Relaxed surfaces of Co4Ge (R-3m)

Miller indices refer to the conventional cell with roughly a = 4.0 Å, c = 24.5 Å. A slab's termination, or an adsorbate's site, needn't be the most stable one. Unless it was free, the lattice is the bulk crystal's, which may come from another functional.

A (1 0 -1 10) slab (32 Co and 8 Ge atoms, net moment 49.5 μB), relaxed in RPBE with the first 20 atoms held:
40
Lattice="4.0461 0 0 0 14.339 0 0 0 20.2731" pbc="T T F"
Ge 0 2.996 5.666
Ge 0 8.701 5.695
Co 0 5.841 5.845
Co 0 0.082 5.949
Co 2.023 1.568 5.907
Co 2.023 4.388 5.95
Co 2.023 7.266 5.923
Co 2.023 10.156 5.934
Co 0 11.595 5.853
Co 2.023 12.99 5.933
Co 2.023 0.15 7.793
Co 0 4.415 7.845
Co 0 1.529 7.87
Co 2.023 2.908 7.948
Ge 2.023 5.844 7.851
Co 0 7.255 7.884
Co 2.023 8.698 7.87
Co 0 10.142 7.856
Ge 2.023 11.553 7.889
Co 0 12.982 7.896
Co 0 2.974 9.813
Ge 0 8.726 9.844
Ge 0 0.082 9.892
Co 2.023 4.338 9.924
Co 2.023 7.259 9.897
Co 2.023 10.162 9.92
Co 2.023 12.993 9.89
Co 2.023 1.523 9.963
Co 0 5.746 10.008
Co 0 11.571 9.966
Co 0 1.515 11.827
Co 2.023 5.817 11.824
Co 0 7.285 11.82
Co 0 10.089 11.847
Co 2.023 0.073 11.933
Co 0 4.312 11.87
Co 2.023 8.672 11.907
Co 0 13.016 11.862
Ge 2.023 2.903 12.143
Ge 2.023 11.565 12.099

A (1 0 -1 10) slab with N added as an adsorbate (64 Co, 16 Ge and 1 N atoms, net moment 97.5 μB), relaxed in RPBE with the first 40 atoms held:
81
Lattice="8.0921 0 0 0 14.339 0 0 0 20.2731" pbc="T T F"
Ge 0 2.996 5.666
Ge 4.046 2.996 5.666
Ge 0 8.701 5.695
Ge 4.046 8.701 5.695
Co 0 5.841 5.845
Co 4.046 5.841 5.845
Co 0 0.082 5.949
Co 4.046 0.082 5.949
Co 2.023 1.568 5.907
Co 6.069 1.568 5.907
Co 2.023 4.388 5.95
Co 6.069 4.388 5.95
Co 2.023 7.266 5.923
Co 6.069 7.266 5.923
Co 2.023 10.156 5.934
Co 6.069 10.156 5.934
Co 0 11.595 5.853
Co 4.046 11.595 5.853
Co 2.023 12.99 5.933
Co 6.069 12.99 5.933
Co 2.023 0.15 7.793
Co 6.069 0.15 7.793
Co 0 4.415 7.845
Co 4.046 4.415 7.845
Co 0 1.529 7.87
Co 4.046 1.529 7.87
Co 2.023 2.908 7.948
Co 6.069 2.908 7.948
Ge 2.023 5.844 7.851
Ge 6.069 5.844 7.851
Co 0 7.255 7.884
Co 4.046 7.255 7.884
Co 2.023 8.698 7.87
Co 6.069 8.698 7.87
Co 0 10.142 7.856
Co 4.046 10.142 7.856
Ge 2.023 11.553 7.889
Ge 6.069 11.553 7.889
Co 0 12.982 7.896
Co 4.046 12.982 7.896
Co 0.036 2.978 9.814
Co 4.01 2.978 9.814
Co 2.023 4.402 9.836
Ge 4.052 0.081 9.883
Ge 8.086 0.081 9.883
Co 6.069 7.284 9.882
Ge 0.024 8.716 9.854
Ge 4.023 8.716 9.854
Co 2.023 10.184 9.883
Co 6.069 10.154 9.927
Co 2.023 12.996 9.888
Co 6.069 13.003 9.878
Co 2.023 1.503 9.952
Co 6.069 1.519 9.951
Co 6.069 4.244 9.986
Co 4.12 5.712 10.023
Co 8.018 5.712 10.023
Co 2.023 7.178 9.997
Co 4.057 11.573 9.956
Co 8.081 11.573 9.956
Co 0.018 1.493 11.822
Co 4.028 1.493 11.822
Co 6.069 5.87 11.787
Co 0.139 7.286 11.826
Co 3.907 7.286 11.826
Co 4.124 10.131 11.843
Co 8.014 10.131 11.843
Co 2.023 0.062 11.938
Co 6.069 0.068 11.934
Co 4.131 4.247 11.884
Co 8.007 4.247 11.884
Co 6.069 8.584 11.877
Co 0.004 13.027 11.856
Co 4.042 13.027 11.856
Co 2.023 5.432 11.958
Co 2.023 9.015 11.996
Ge 2.023 2.879 12.121
Ge 2.023 11.594 12.086
Ge 6.069 11.645 12.103
Ge 6.069 2.761 12.216
N 2.023 7.218 12.214

A (1 0 -1 10) slab with N added as an adsorbate (64 Co, 16 Ge and 1 N atoms, net moment 97.2 μB), relaxed in RPBE with the first 40 atoms held:
81
Lattice="8.0921 0 0 0 14.339 0 0 0 20.2731" pbc="T T F"
Ge 0 2.996 5.666
Ge 4.046 2.996 5.666
Ge 0 8.701 5.695
Ge 4.046 8.701 5.695
Co 0 5.841 5.845
Co 4.046 5.841 5.845
Co 0 0.082 5.949
Co 4.046 0.082 5.949
Co 2.023 1.568 5.907
Co 6.069 1.568 5.907
Co 2.023 4.388 5.95
Co 6.069 4.388 5.95
Co 2.023 7.266 5.923
Co 6.069 7.266 5.923
Co 2.023 10.156 5.934
Co 6.069 10.156 5.934
Co 0 11.595 5.853
Co 4.046 11.595 5.853
Co 2.023 12.99 5.933
Co 6.069 12.99 5.933
Co 2.023 0.15 7.793
Co 6.069 0.15 7.793
Co 0 4.415 7.845
Co 4.046 4.415 7.845
Co 0 1.529 7.87
Co 4.046 1.529 7.87
Co 2.023 2.908 7.948
Co 6.069 2.908 7.948
Ge 2.023 5.844 7.851
Ge 6.069 5.844 7.851
Co 0 7.255 7.884
Co 4.046 7.255 7.884
Co 2.023 8.698 7.87
Co 6.069 8.698 7.87
Co 0 10.142 7.856
Co 4.046 10.142 7.856
Ge 2.023 11.553 7.889
Ge 6.069 11.553 7.889
Co 0 12.982 7.896
Co 4.046 12.982 7.896
Co 8.026 2.94 9.8
Co 3.989 3.044 9.846
Co 1.879 4.385 9.819
Co 5.919 7.225 9.845
Ge 4.033 0.077 9.884
Ge 8.085 0.084 9.884
Co 2.029 1.524 9.946
Co 6.027 1.51 9.937
Ge 8.067 8.642 9.893
Ge 4.004 8.754 9.863
Co 6.095 10.147 9.922
Co 1.975 10.167 9.875
Co 2.027 12.991 9.883
Co 6.062 13.005 9.872
Co 6.079 4.357 9.961
Co 3.984 5.627 10.003
Co 2.043 7.203 9.958
Co 4.043 11.541 9.978
Co 8.074 11.582 9.952
Co 8.002 5.859 10.051
Co 0.143 1.5 11.818
Co 4.138 1.509 11.819
Co 0.061 4.293 11.825
Co 6.241 5.959 11.823
Co 4.038 7.281 11.807
Co 6.231 8.516 11.844
Co 0.047 10.112 11.833
Co 2.131 0.073 11.925
Co 6.173 0.078 11.923
Co 4.349 4.312 11.938
Co 2.229 5.461 11.924
Co 0.331 7.257 11.944
Co 4.277 10.124 11.869
Co 0.118 13.034 11.852
Co 4.148 13.028 11.852
Co 2.169 9.005 11.994
Ge 2.166 2.93 12.078
Ge 2.141 11.583 12.071
Ge 6.193 11.66 12.09
Ge 6.215 2.77 12.181
N 2.189 7.23 12.331

A (1 0 -1 10) slab with O added as an adsorbate (64 Co, 16 Ge and 1 O atoms, net moment 98.9 μB), relaxed in RPBE with the first 40 atoms held:
81
Lattice="8.0921 0 0 0 14.339 0 0 0 20.2731" pbc="T T F"
Ge 0 2.996 5.666
Ge 4.046 2.996 5.666
Ge 0 8.701 5.695
Ge 4.046 8.701 5.695
Co 0 5.841 5.845
Co 4.046 5.841 5.845
Co 0 0.082 5.949
Co 4.046 0.082 5.949
Co 2.023 1.568 5.907
Co 6.069 1.568 5.907
Co 2.023 4.388 5.95
Co 6.069 4.388 5.95
Co 2.023 7.266 5.923
Co 6.069 7.266 5.923
Co 2.023 10.156 5.934
Co 6.069 10.156 5.934
Co 0 11.595 5.853
Co 4.046 11.595 5.853
Co 2.023 12.99 5.933
Co 6.069 12.99 5.933
Co 2.023 0.15 7.793
Co 6.069 0.15 7.793
Co 0 4.415 7.845
Co 4.046 4.415 7.845
Co 0 1.529 7.87
Co 4.046 1.529 7.87
Co 2.023 2.908 7.948
Co 6.069 2.908 7.948
Ge 2.023 5.844 7.851
Ge 6.069 5.844 7.851
Co 0 7.255 7.884
Co 4.046 7.255 7.884
Co 2.023 8.698 7.87
Co 6.069 8.698 7.87
Co 0 10.142 7.856
Co 4.046 10.142 7.856
Ge 2.023 11.553 7.889
Ge 6.069 11.553 7.889
Co 0 12.982 7.896
Co 4.046 12.982 7.896
Co 3.945 2.972 9.796
Co 8.065 2.967 9.795
Ge 4.005 8.738 9.83
Ge 4.022 0.08 9.89
Ge 8.047 0.08 9.89
Co 6.007 4.294 9.92
Co 1.985 7.237 9.895
Co 6.03 7.279 9.898
Ge 8.073 8.713 9.866
Co 2.004 10.143 9.942
Co 6.052 10.175 9.91
Co 4.02 11.578 9.949
Co 8.082 11.573 9.946
Co 1.998 12.999 9.887
Co 6.045 12.989 9.889
Co 1.978 1.5 9.953
Co 6.021 1.534 9.957
Co 1.952 4.393 9.968
Co 4 5.743 10.018
Co 7.999 5.755 10.01
Co 4.029 1.507 11.821
Co 8.073 1.508 11.821
Co 0.001 4.263 11.83
Co 4.019 4.269 11.846
Co 6.049 5.773 11.788
Co 4.153 7.325 11.789
Co 4.011 10.103 11.831
Co 8.087 10.151 11.834
Co 2.004 0.067 11.932
Co 6.053 0.076 11.925
Co 2.112 5.867 11.938
Co 7.989 7.279 11.869
Co 6.076 8.733 11.883
Co 4.031 13.017 11.856
Co 8.073 13.017 11.856
Co 2.057 8.647 12.031
Ge 2.008 2.872 12.14
Ge 6.055 2.888 12.149
Ge 2.016 11.582 12.081
Ge 6.046 11.572 12.089
O 1.342 7.226 13.034

A (1 0 -1 10) slab with O added as an adsorbate (64 Co, 16 Ge and 1 O atoms, net moment 99.8 μB), relaxed in RPBE with the first 40 atoms held:
81
Lattice="8.0921 0 0 0 14.339 0 0 0 20.2731" pbc="T T F"
Ge 0 2.996 5.666
Ge 4.046 2.996 5.666
Ge 0 8.701 5.695
Ge 4.046 8.701 5.695
Co 0 5.841 5.845
Co 4.046 5.841 5.845
Co 0 0.082 5.949
Co 4.046 0.082 5.949
Co 2.023 1.568 5.907
Co 6.069 1.568 5.907
Co 2.023 4.388 5.95
Co 6.069 4.388 5.95
Co 2.023 7.266 5.923
Co 6.069 7.266 5.923
Co 2.023 10.156 5.934
Co 6.069 10.156 5.934
Co 0 11.595 5.853
Co 4.046 11.595 5.853
Co 2.023 12.99 5.933
Co 6.069 12.99 5.933
Co 2.023 0.15 7.793
Co 6.069 0.15 7.793
Co 0 4.415 7.845
Co 4.046 4.415 7.845
Co 0 1.529 7.87
Co 4.046 1.529 7.87
Co 2.023 2.908 7.948
Co 6.069 2.908 7.948
Ge 2.023 5.844 7.851
Ge 6.069 5.844 7.851
Co 0 7.255 7.884
Co 4.046 7.255 7.884
Co 2.023 8.698 7.87
Co 6.069 8.698 7.87
Co 0 10.142 7.856
Co 4.046 10.142 7.856
Ge 2.023 11.553 7.889
Ge 6.069 11.553 7.889
Co 0 12.982 7.896
Co 4.046 12.982 7.896
Co 4.056 2.973 9.808
Co 8.09 2.973 9.806
Ge 8.072 8.736 9.838
Ge 4.05 0.089 9.886
Ge 8.091 0.085 9.888
Co 2.027 4.323 9.918
Co 6.072 4.338 9.919
Co 1.989 7.284 9.921
Co 6.081 7.264 9.91
Ge 4.03 8.723 9.857
Co 2.004 10.142 9.947
Co 6.069 10.162 9.931
Co 2.023 13.011 9.869
Co 6.07 12.993 9.887
Co 2.025 1.527 9.961
Co 6.071 1.524 9.96
Co 4.036 5.745 9.991
Co 0.012 5.755 10.021
Co 0.001 11.557 9.97
Co 4.034 11.577 9.951
Co 0.008 1.514 11.825
Co 4.049 1.514 11.827
Co 2.025 5.779 11.794
Co 6.081 5.795 11.807
Co 4.056 7.244 11.817
Co 4.047 10.138 11.837
Co 2.031 0.083 11.928
Co 6.083 0.081 11.931
Co 0.002 4.288 11.856
Co 4.047 4.304 11.858
Co 8.036 7.31 11.886
Co 5.969 8.676 11.914
Co 8.075 10.047 11.931
Co 0.005 13.012 11.851
Co 4.071 13.039 11.851
Co 2.122 8.636 12.019
Ge 2.029 11.631 12.039
Ge 6.069 2.89 12.148
Ge 6.088 11.579 12.082
Ge 2.03 2.891 12.154
O 0.591 8.631 13.082

A (1 0 -1 10) slab (64 Co and 16 Ge atoms, net moment 99.4 μB), relaxed in RPBE with the first 40 atoms held:
80
Lattice="8.0921 0 0 0 14.339 0 0 0 20.2731" pbc="T T F"
Ge 0 2.996 5.666
Ge 4.046 2.996 5.666
Ge 0 8.701 5.695
Ge 4.046 8.701 5.695
Co 0 5.841 5.845
Co 4.046 5.841 5.845
Co 0 0.082 5.949
Co 4.046 0.082 5.949
Co 2.023 1.568 5.907
Co 6.069 1.568 5.907
Co 2.023 4.388 5.95
Co 6.069 4.388 5.95
Co 2.023 7.266 5.923
Co 6.069 7.266 5.923
Co 2.023 10.156 5.934
Co 6.069 10.156 5.934
Co 0 11.595 5.853
Co 4.046 11.595 5.853
Co 2.023 12.99 5.933
Co 6.069 12.99 5.933
Co 2.023 0.15 7.793
Co 6.069 0.15 7.793
Co 0 4.415 7.845
Co 4.046 4.415 7.845
Co 0 1.529 7.87
Co 4.046 1.529 7.87
Co 2.023 2.908 7.948
Co 6.069 2.908 7.948
Ge 2.023 5.844 7.851
Ge 6.069 5.844 7.851
Co 0 7.255 7.884
Co 4.046 7.255 7.884
Co 2.023 8.698 7.87
Co 6.069 8.698 7.87
Co 0 10.142 7.856
Co 4.046 10.142 7.856
Ge 2.023 11.553 7.889
Ge 6.069 11.553 7.889
Co 0 12.982 7.896
Co 4.046 12.982 7.896
Co 3.942 2.974 9.81
Co 7.994 2.975 9.81
Ge 3.988 8.73 9.839
Ge 8.036 8.731 9.84
Ge 3.982 0.082 9.888
Ge 8.027 0.083 9.888
Co 1.927 4.342 9.924
Co 5.973 4.332 9.924
Co 1.956 7.259 9.899
Co 6.003 7.265 9.897
Co 1.975 10.163 9.919
Co 6.021 10.163 9.92
Co 1.971 12.991 9.892
Co 6.017 12.991 9.892
Co 1.944 1.521 9.96
Co 5.989 1.522 9.959
Co 7.999 5.75 10.007
Co 3.963 5.751 10.01
Co 3.997 11.572 9.964
Co 8.043 11.572 9.964
Co 4.007 1.512 11.826
Co 8.055 1.512 11.826
Co 2.004 5.819 11.822
Co 6.046 5.818 11.814
Co 4.019 7.29 11.815
Co 8.069 7.288 11.814
Co 4.012 10.09 11.848
Co 8.057 10.09 11.848
Co 1.984 0.07 11.929
Co 6.03 0.071 11.929
Co 4.026 4.306 11.863
Co 8.07 4.31 11.864
Co 1.992 8.675 11.904
Co 6.038 8.671 11.903
Co 4.006 13.015 11.86
Co 8.052 13.015 11.86
Ge 1.99 2.893 12.142
Ge 6.037 2.89 12.142
Ge 1.985 11.564 12.093
Ge 6.031 11.564 12.094
